Relaxed structures: In0.125Ga0.875As/In0.25Al0.75As0.75P0.25 on GaAs(001)

Each layer is strained to the substrate's lattice, and an alloy is one quasirandom cell.

A superlattice of the two layers (Al20As41Ga20In8P7), relaxed in r2SCAN:
96
Lattice="7.9917 0 0 0 7.9917 0 0 0 34.6043" pbc="T T T"
Ga 0.034 4.027 0.602
In 0.02 7.967 0.619
Ga 3.962 4.024 0.689
Ga 3.969 7.963 0.707
As 6.015 4.096 2.02
As 1.976 4.006 2.138
As 5.921 7.892 2.128
As 2.062 7.989 2.223
Ga 2.001 2.017 3.607
In 5.994 2.026 3.579
Ga 1.999 5.98 3.613
Ga 5.991 5.968 3.592
As 4 5.976 5.036
As 7.987 5.989 5.039
As 0.085 2 5.114
As 3.914 2.008 5.11
Ga 0.015 4.009 6.502
Ga 3.983 4.008 6.486
Ga 0.013 7.976 6.499
Ga 3.984 7.975 6.486
As 5.99 -0.001 7.915
As 2.016 4.009 7.916
As 5.978 3.995 7.895
As 2.002 7.979 7.935
Ga 2.016 2.012 9.338
Ga 5.978 2.011 9.337
Ga 2.014 5.981 9.339
Ga 5.975 5.98 9.335
As 0.001 2.085 10.723
As 0.009 5.91 10.705
As 3.997 1.997 10.803
As 3.983 5.994 10.784
Ga 0.017 4.01 12.223
Ga 3.989 4.007 12.226
In 0.024 7.983 12.243
Ga 3.979 7.978 12.229
As 5.998 4.079 13.625
As 2.006 3.993 13.688
As 5.896 7.905 13.703
As 2.102 0.007 13.787
Ga 2.032 2.024 15.175
In 5.974 2.012 15.192
Ga 2.028 5.972 15.157
Ga 5.972 5.98 15.165
As 0.011 6.003 16.563
As 3.993 5.968 16.631
As 0.109 1.987 16.674
As 3.9 2.017 16.742
Al 0.022 4.024 18.01
Al 3.983 4.022 18.118
Al 0.066 7.962 18.058
Al 3.937 7.961 18.076
As 6.001 7.974 19.425
As 1.956 4.032 19.495
As 6.044 4.014 19.469
P 1.997 7.956 19.469
Al 1.951 1.949 20.808
Al 6.052 1.978 20.846
Al 1.953 6.044 20.896
Al 6.051 6.015 20.905
P 0.018 1.883 22.188
As 3.99 2.078 22.169
As 3.996 5.919 22.264
P 0.011 6.112 22.276
Al 0.043 0.041 23.694
In 0.004 3.964 23.657
Al 3.991 3.958 23.718
In 3.963 0.042 23.776
P 1.876 0.103 25.202
As 6.12 0.101 25.208
As 2.081 3.896 25.213
As 5.908 3.895 25.217
Al 1.979 1.949 26.681
Al 6 1.983 26.734
In 1.98 6.04 26.684
In 5.999 6.005 26.736
As 3.975 1.948 28.143
As 0.01 1.995 28.162
As 3.971 6.03 28.341
As 0.014 5.998 28.36
Al 0.006 3.948 29.649
Al 3.982 3.945 29.597
Al 0.035 0.047 29.686
Al 3.95 0.044 29.718
As 2.013 3.958 31.042
As 5.971 3.965 31.035
P 1.977 0.036 31.083
As 6.004 0.029 31.095
Al 1.965 6.016 32.39
Al 1.968 1.976 32.482
Al 6.018 2.02 32.521
Al 6.016 5.971 32.458
P 0.023 5.902 33.741
P 0.01 2.094 33.818
As 3.96 6.002 33.834
As 3.981 1.99 33.912
